Relaxed crystal structures

NaCa2Cl5 (Cmcm), relaxed in r2SCAN+rVV10:
{"group": "Cmcm", "cell": {"a": 5.367, "b": 13.18, "c": 13.382}, "sites": [["Na", "4c", 0, 0.2076, 0.25], ["Ca", "8f", 0, 0.1403, 0.5612], ["Cl", "4c", 0, 0.7739, 0.25], ["Cl", "8f", 0, 0.052, 0.1192], ["Cl", "8f", 0, 0.318, 0.0589]]}
